Relaxed structures from a DFT study of an O vacancy in amorphous Ga2O3

They can include metastable forms and reference structures, such as a clean host or a free molecule. Learned potentials proposed many of the starting structures, and made any amorphous part.

A periodic cell (Ga72O107), relaxed in HSE06:
179
Lattice="12.8654 0 0 0 12.8654 0 0 0 12.8654" pbc="T T T"
O 2.179 9.59 0.132
O 12.768 12.079 0.118
Ga 10.697 6.308 0.183
Ga 5.79 4.203 0.292
O 6.3 7.301 0.337
O 5.127 10.368 0.3
Ga 6.743 11.19 0.329
O 3.313 1.138 0.584
Ga 1.741 2.157 0.612
Ga 7.852 6.504 0.614
Ga 6.955 1.404 0.735
O 1.836 6.361 0.663
O 12.176 9.241 0.669
O 2.398 3.853 1.034
O 9.824 10.294 1.041
Ga 2.327 8.078 1.146
Ga 5.203 8.614 1.102
Ga 11.532 11.126 1.187
O 12.665 4.285 1.271
O 8.227 2.534 1.382
Ga 11.525 1.534 1.701
O 0.507 1.645 1.944
O 10.742 12.762 1.868
O 11.041 6.424 1.951
O 5.858 0.828 2.109
O 5.558 4.041 2.14
Ga 1.516 5.198 2.056
O 7.414 11.466 2.078
O 8.367 5.703 2.194
O 3.855 7.831 2.155
Ga 3.982 0.699 2.283
Ga 8.578 10.094 2.414
Ga 12.345 8.816 2.495
O 10.712 2.897 2.632
O 8.56 8.285 2.57
O 6.137 9.126 2.647
Ga 11.615 4.719 2.726
O 1.25 8.407 2.741
O 12.272 10.684 2.91
Ga 6.949 4.942 3.057
O 2.981 2.274 3.177
Ga 3.997 3.806 3.159
O 3.103 5.389 3.23
Ga 9.781 6.875 3.325
O 3.404 10.457 3.35
O 0.391 5.323 3.541
Ga 10.012 12.519 3.546
Ga 6.831 12.808 3.467
Ga 1.257 1.673 3.63
Ga 9.148 2.61 3.619
O 6.016 6.425 3.589
O 8.572 0.782 3.672
Ga 4.186 6.89 3.796
Ga 7.176 7.882 3.817
O 11.091 8.31 3.807
O 9.447 10.824 3.885
Ga 5.142 9.896 4.011
Ga 3.102 12.136 3.96
O 7.618 3.569 4.067
O 10.479 5.187 4.083
O 1.344 12.788 4.083
Ga 2.215 9.151 4.232
O 11.48 0.139 4.516
Ga -0.001 11.535 4.49
O 5.941 11.539 4.521
O 0.136 2.468 4.84
O 8.575 6.988 4.775
O 3.97 8.582 4.794
O 6.092 1.093 4.919
O 4.761 3.662 4.902
Ga 10.419 9.632 4.925
O 6.524 8.997 5.114
Ga 0.815 6.101 5.186
Ga 6.406 2.821 5.263
O 10.056 2.762 5.311
O 1.441 10.521 5.273
O 1.749 7.615 5.362
Ga 11.457 1.619 5.639
O 4.184 6.355 5.643
Ga 10.812 4.651 5.778
O 11.722 10.614 5.765
O 3.62 12.253 5.794
O 1.883 4.627 5.925
Ga 5.434 12.574 6.029
Ga 3.759 4.698 6.081
O 12.124 6.171 6.202
O 9.271 9.151 6.243
Ga 0.838 3.233 6.404
Ga 9.023 7.282 6.586
Ga 3.296 7.715 6.612
O 9.505 5.452 6.802
O 7.05 3.392 6.858
O 11.939 3.586 6.902
Ga 6.334 8.736 6.859
Ga 2.492 11.234 6.906
O 1.554 1.741 7.127
O 11.579 0.707 7.279
O 2.935 9.456 7.338
Ga 12.566 10.381 7.384
O 8.927 11.574 7.355
O 7.441 7.434 7.536
O 6.32 0.046 7.572
O 5.941 10.358 7.612
Ga 8.327 4.486 7.724
O 0.854 11.783 7.687
O 4.302 4.574 7.803
O 0.192 8.672 7.797
Ga 11.969 7.094 7.863
O 4.947 7.952 7.859
O 10.291 7.827 8.044
Ga 9.584 9.633 8.047
O 2.379 6.835 8.118
Ga 10.213 12.621 8.055
O 4.662 2.02 8.21
Ga 2.888 2.22 8.33
Ga 5.805 3.571 8.311
Ga 7.329 11.462 8.311
Ga 0.29 0.696 8.508
O 3.602 11.665 8.48
O 11.059 10.81 8.579
Ga 11.589 3.827 8.735
Ga 4.328 9.849 8.708
O 9.66 3.656 8.819
O 6.958 5.049 8.785
Ga 6.124 6.732 8.854
O 2.119 3.768 8.989
O 12.126 5.59 9.034
Ga 1.704 8.369 9.005
Ga 5.914 0.829 9.241
Ga 3.105 5.448 9.178
O 8.157 9.891 9.202
O 12.583 2.416 9.338
O 9.525 0.763 9.402
O 6.875 2.429 9.42
O 2.003 1.035 9.535
Ga 8.692 2.367 9.681
O 4.705 6.05 9.933
O 2.975 9.251 9.947
O 7.231 12.448 9.939
Ga 3.119 12.481 10.008
O 12.338 12.722 10.046
O 0.407 7.771 10.18
O 5.289 10.127 10.359
Ga 1.251 2.857 10.478
O 6.646 7.573 10.469
Ga 6.952 9.377 10.516
Ga 11.394 11.058 10.474
O 4.593 0.639 10.589
Ga 0.262 5.981 10.654
O 2.128 5.742 10.805
O 0.138 10.248 10.979
Ga 8.667 0.076 11.126
O 10.63 9.351 11.077
O 0.068 4.19 11.228
O 8.722 2.107 11.491
O 2.956 3.133 11.472
O 2.793 11.555 11.52
Ga 5.2 6.871 11.571
Ga 12.32 8.606 11.619
Ga 3.792 9.832 11.646
O 10.315 12.171 11.58
Ga 12.106 0.562 11.746
Ga 4.161 1.819 11.911
O 0.786 1.718 11.961
O 12.066 6.782 12.024
O 7.736 9.944 12.121
O 4.1 8.12 12.346
Ga 1.221 10.954 12.279
Ga 2.757 4.973 12.36
Ga 9.43 9.27 12.431
O 4.561 5.315 12.501
O 5.753 2.458 12.588
Ga 11.92 3.638 12.596
O 10.273 4.535 12.589
O 7.463 4.805 12.643
O 7.396 12.81 12.581
O 9.255 7.404 12.699
O 11.236 1.915 12.768
Ga 8.785 3.454 12.77

A periodic cell (Ga72O107), relaxed in r2SCAN:
179
Lattice="12.8654 0 0 0 12.8654 0 0 0 12.8654" pbc="T T T"
O 2.275 9.526 0.036
O 4.905 11.235 0.117
O 12.777 12.027 0.081
Ga 10.389 6.245 0.158
O 6.587 7.067 0.225
Ga 5.847 4.211 0.387
O 3.36 0.962 0.537
Ga 6.697 11.109 0.544
O 1.734 6.288 0.582
O 12.293 9.275 0.554
Ga 6.99 1.274 0.721
Ga 8.153 6.33 0.709
Ga 1.927 2.08 1.05
Ga 2.251 8.006 1.02
O 9.911 10.191 1.025
O 2.605 3.86 1.106
Ga 5.41 8.026 1.233
Ga 11.54 11.174 1.219
Ga 4.263 12.441 1.356
O 8.359 2.257 1.452
O 12.817 4.09 1.491
Ga 11.44 1.467 1.747
O 11.077 6.317 1.923
O 10.64 12.698 1.927
O 5.839 0.47 1.957
O 0.414 1.413 2.023
O 3.762 7.658 1.95
O 5.99 9.561 2.04
Ga 1.478 5.216 2.087
O 5.475 4.097 2.209
O 7.66 11.443 2.16
Ga 12.32 8.796 2.371
Ga 8.663 9.927 2.442
O 8.352 5.653 2.489
O 8.45 8.149 2.613
O 1.217 8.31 2.621
O 10.68 2.852 2.685
Ga 11.6 4.67 2.795
O 12.37 10.682 2.811
O 3.736 11.501 2.831
O 2.683 2.235 3.033
Ga 3.802 3.733 2.976
O 5.896 6.796 3.007
Ga 6.823 4.973 3.267
O 3.015 5.396 3.276
Ga 9.912 6.844 3.348
Ga 9.017 2.493 3.522
Ga 6.798 12.717 3.457
O 0.338 5.437 3.585
Ga 9.885 12.369 3.626
Ga 1.071 1.727 3.73
Ga 4.139 6.928 3.665
O 11.215 8.284 3.73
Ga 5.308 9.903 3.716
O 8.496 0.667 3.806
O 7.421 3.3 3.91
O 9.529 10.604 3.963
Ga 7.364 7.477 4.107
O 10.513 5.19 4.194
Ga 2.009 8.907 4.186
Ga 2.749 11.93 4.25
O 1.204 0.036 4.346
O 3.854 8.858 4.26
Ga 12.748 11.522 4.444
O 11.366 0.066 4.569
O 6.034 11.385 4.556
O 5.795 0.944 4.744
O 4.51 3.626 4.779
O 1.582 10.552 4.797
O 12.828 2.558 4.912
O 6.44 8.835 4.912
O 6.981 5.786 5.001
O 9.113 7.58 4.979
Ga 6.111 2.667 5.057
Ga 10.384 9.358 5.087
O 9.942 2.715 5.322
Ga 0.647 6.141 5.259
O 4.099 6.543 5.541
O 1.665 7.649 5.472
Ga 11.347 1.581 5.661
O 11.886 10.419 5.696
Ga 10.603 4.509 5.882
Ga 3.664 4.807 5.937
O 3.567 12.198 5.878
O 1.765 4.722 5.974
Ga 5.415 12.454 6.001
O 12.018 6.293 6.33
Ga 0.712 3.325 6.474
O 6.785 3.303 6.598
Ga 7.533 5.015 6.562
Ga 3.221 7.729 6.738
Ga 6.36 8.809 6.72
O 9.307 5.408 6.807
O 9.796 9.164 6.824
Ga 9.266 7.315 6.897
O 11.844 3.655 7.049
O 8.814 11.925 7.095
O 1.479 1.821 7.16
O 2.99 9.536 7.247
Ga 2.523 11.325 7.16
O 11.581 0.749 7.34
Ga 12.452 10.377 7.437
O 6.239 0.095 7.509
O 7.501 7.581 7.454
O 5.985 10.409 7.51
O 4.189 4.614 7.674
O 0.811 11.764 7.691
O 4.96 8.022 7.776
Ga 12.055 7.013 8.048
O 0.14 8.707 8.032
Ga 10.084 12.734 8.007
O 4.627 2.069 8.218
Ga 5.78 3.599 8.179
O 2.354 6.905 8.205
Ga 7.391 11.545 8.188
Ga 2.865 2.31 8.317
O 6.81 5.183 8.263
Ga 0.272 0.844 8.558
O 10.321 7.488 8.558
O 11.005 10.905 8.626
O 3.657 11.692 8.584
Ga 4.381 9.852 8.694
Ga 6.139 6.81 8.756
Ga 9.823 9.293 8.772
Ga 11.618 3.872 8.943
O 2.124 3.831 9.034
Ga 5.917 0.916 9.181
Ga 3.146 5.46 9.185
O 12.424 5.562 9.162
Ga 1.665 8.375 9.207
O 6.905 2.533 9.319
O 9.877 3.876 9.323
O 8.201 10.015 9.275
O 9.537 0.849 9.444
O 2.029 1.076 9.548
O 12.694 2.475 9.513
Ga 8.741 2.569 9.669
O 7.175 12.496 9.831
O 4.783 6.078 9.891
O 3.045 9.252 9.955
Ga 3.155 12.565 10.09
O 12.399 12.851 10.192
O 6.746 7.62 10.344
O 5.31 10.215 10.323
Ga 11.451 11.275 10.414
O 0.508 7.784 10.482
Ga 6.936 9.433 10.518
O 4.641 0.685 10.609
Ga 1.406 2.938 10.593
O 2.25 5.808 10.84
Ga 0.34 5.984 10.861
O 10.416 9.233 10.877
O 12.838 10.205 10.924
Ga 8.524 0.161 11.033
O 3.168 3.239 11.409
O 9.959 11.802 11.441
O 8.603 2.056 11.488
O 0.292 4.226 11.484
Ga 5.386 6.866 11.514
O 2.651 11.546 11.482
Ga 12.073 8.546 11.614
Ga 3.873 9.943 11.674
Ga 12.568 0.706 11.871
Ga 4.212 1.847 11.952
O 11.793 6.726 11.994
Ga 9.395 10.145 12.128
O 1.1 1.828 12.181
O 7.587 9.898 12.224
Ga 1.135 10.775 12.217
O 4.568 8.332 12.34
Ga 2.872 4.951 12.361
O 4.661 5.384 12.532
O 7.472 12.681 12.594
O 5.778 2.432 12.713
Ga 12.056 3.595 12.748
O 11.372 1.823 12.776
Ga 8.88 3.273 12.85
O 10.381 4.328 12.757
O 7.576 4.603 12.827

A periodic cell (Ga72O107), relaxed in HSE06:
179
Lattice="12.8654 0 0 0 12.8654 0 0 0 12.8654" pbc="T T T"
O 2.273 9.522 0.034
O 4.913 11.237 0.119
O 12.786 12.026 0.077
Ga 10.383 6.237 0.161
O 6.577 7.069 0.236
Ga 5.84 4.211 0.4
O 3.364 0.971 0.531
Ga 6.703 11.123 0.527
O 1.738 6.292 0.595
O 12.29 9.279 0.568
Ga 6.987 1.276 0.716
Ga 8.143 6.34 0.727
Ga 1.93 2.086 1.04
Ga 2.251 8.011 1.03
O 9.917 10.216 1.014
O 2.592 3.864 1.109
Ga 5.4 8.033 1.236
Ga 11.554 11.177 1.219
Ga 4.261 12.444 1.35
O 8.355 2.258 1.44
O 12.809 4.09 1.491
Ga 11.45 1.473 1.743
O 5.847 0.459 1.948
O 11.059 6.294 1.927
O 10.667 12.702 1.938
O 0.421 1.427 2.019
O 3.76 7.647 1.952
Ga 1.479 5.214 2.088
O 5.975 9.556 2.051
O 7.652 11.426 2.149
O 5.47 4.099 2.221
Ga 12.331 8.812 2.382
Ga 8.679 9.929 2.428
O 8.339 5.676 2.51
O 8.453 8.159 2.613
O 1.223 8.327 2.629
O 10.676 2.843 2.684
Ga 11.605 4.669 2.8
O 12.369 10.687 2.817
O 3.701 11.533 2.813
O 2.681 2.244 3.035
Ga 3.8 3.734 2.99
O 5.893 6.794 3.018
Ga 6.819 4.976 3.277
O 3.016 5.393 3.276
Ga 9.913 6.834 3.35
Ga 6.8 12.704 3.444
Ga 9.01 2.477 3.502
O 0.343 5.438 3.584
Ga 9.897 12.365 3.622
Ga 1.077 1.719 3.724
Ga 4.14 6.922 3.668
O 11.207 8.287 3.715
Ga 5.332 9.876 3.735
O 8.499 0.653 3.782
O 7.428 3.302 3.904
O 9.536 10.604 3.952
Ga 7.371 7.472 4.099
O 10.529 5.182 4.203
Ga 2.024 8.908 4.194
Ga 2.742 11.934 4.247
O 1.196 0.031 4.339
O 3.864 8.85 4.251
O 6.014 11.389 4.546
Ga 12.752 11.512 4.453
O 11.363 0.041 4.59
O 5.818 0.951 4.736
O 4.507 3.623 4.787
O 1.588 10.552 4.792
O 12.832 2.535 4.915
O 6.458 8.829 4.927
Ga 6.117 2.675 5.049
O 6.975 5.786 5.005
O 9.116 7.563 4.97
Ga 10.388 9.358 5.076
O 9.944 2.687 5.315
Ga 0.651 6.144 5.26
O 4.087 6.538 5.544
O 1.678 7.647 5.471
Ga 11.354 1.562 5.657
O 11.899 10.394 5.699
Ga 10.568 4.466 5.872
Ga 3.659 4.804 5.943
O 3.563 12.206 5.872
O 1.761 4.716 5.97
Ga 5.405 12.476 5.979
O 12.039 6.324 6.332
Ga 0.702 3.326 6.465
O 6.778 3.316 6.59
Ga 7.519 5.033 6.571
Ga 3.224 7.724 6.749
Ga 6.37 8.788 6.733
O 9.3 5.401 6.795
O 9.763 9.168 6.796
Ga 9.27 7.309 6.883
O 11.842 3.676 7.04
O 8.813 11.931 7.12
O 1.471 1.838 7.173
O 3.029 9.539 7.228
Ga 2.537 11.319 7.16
O 11.58 0.754 7.346
Ga 12.472 10.371 7.439
O 6.215 0.07 7.506
O 7.508 7.556 7.453
O 6.005 10.376 7.54
O 4.181 4.609 7.678
O 0.825 11.753 7.674
O 4.97 8.004 7.78
Ga 12.064 7.022 8.041
Ga 10.085 12.744 8.014
O 0.156 8.709 8.054
O 4.62 2.068 8.209
Ga 5.772 3.593 8.167
O 2.362 6.909 8.22
Ga 7.383 11.541 8.192
Ga 2.86 2.305 8.328
O 6.793 5.177 8.266
O 10.332 7.516 8.528
Ga 0.269 0.861 8.565
O 11.015 10.896 8.618
O 3.659 11.682 8.587
Ga 9.815 9.311 8.729
Ga 4.391 9.848 8.692
Ga 6.132 6.8 8.771
Ga 11.619 3.885 8.936
O 2.141 3.825 9.055
Ga 5.913 0.917 9.168
Ga 3.145 5.459 9.198
O 12.415 5.578 9.168
Ga 1.667 8.362 9.233
O 6.904 2.529 9.299
O 9.88 3.869 9.311
O 8.209 10.012 9.284
O 9.524 0.861 9.438
O 2.025 1.064 9.542
O 12.699 2.491 9.505
Ga 8.734 2.577 9.662
O 7.172 12.507 9.823
O 4.776 6.077 9.906
O 3.047 9.256 9.947
Ga 3.157 12.562 10.086
O 12.386 12.855 10.189
O 5.314 10.195 10.326
O 6.742 7.613 10.352
Ga 11.45 11.265 10.409
O 0.517 7.789 10.515
Ga 6.944 9.423 10.519
O 4.632 0.703 10.595
Ga 1.399 2.955 10.603
O 2.235 5.794 10.848
Ga 0.326 5.988 10.869
O 10.432 9.252 10.89
O 12.841 10.213 10.935
Ga 8.521 0.171 11.022
O 3.157 3.24 11.429
O 9.955 11.811 11.421
O 8.596 2.069 11.479
O 0.269 4.228 11.482
Ga 5.385 6.865 11.524
O 2.662 11.539 11.476
Ga 12.072 8.556 11.628
Ga 3.876 9.936 11.668
Ga 12.571 0.704 11.868
Ga 4.212 1.853 11.948
O 11.779 6.736 11.998
Ga 9.399 10.163 12.12
O 1.098 1.828 12.174
O 7.595 9.908 12.217
Ga 1.146 10.778 12.214
O 4.566 8.331 12.343
Ga 2.871 4.956 12.371
O 4.661 5.378 12.534
O 7.476 12.691 12.586
O 5.773 2.436 12.72
O 11.383 1.822 12.778
Ga 8.867 3.281 12.843
Ga 12.046 3.598 12.753
O 10.371 4.325 12.75
O 7.567 4.608 12.853
